Relaxed structures from a DFT study of a free-standing 0.95 nm thick (100) film of Mo (Im-3m); 6 atomic layers

They can include metastable forms, forms that only their symmetry keeps from distorting, and reference structures, such as a clean host or a free molecule. Many lattices were held, and may come from another functional.

A film (6 Mo atoms), relaxed in PBEsol:
6
Lattice="3.1541 0 0 0 3.1541 0 0 0 22.9" pbc="T T F"
Mo 1.577 1.577 7.725
Mo 0 0 9.07
Mo 1.577 1.577 10.708
Mo 0 0 12.192
Mo 1.577 1.577 13.83
Mo 0 0 15.175

A film (6 Mo atoms), relaxed in r2SCAN:
6
Lattice="3.1541 0 0 0 3.1541 0 0 0 22.9" pbc="T T F"
Mo 1.577 1.577 7.674
Mo 0 0 9.035
Mo 1.577 1.577 10.703
Mo 0 0 12.197
Mo 1.577 1.577 13.865
Mo 0 0 15.226
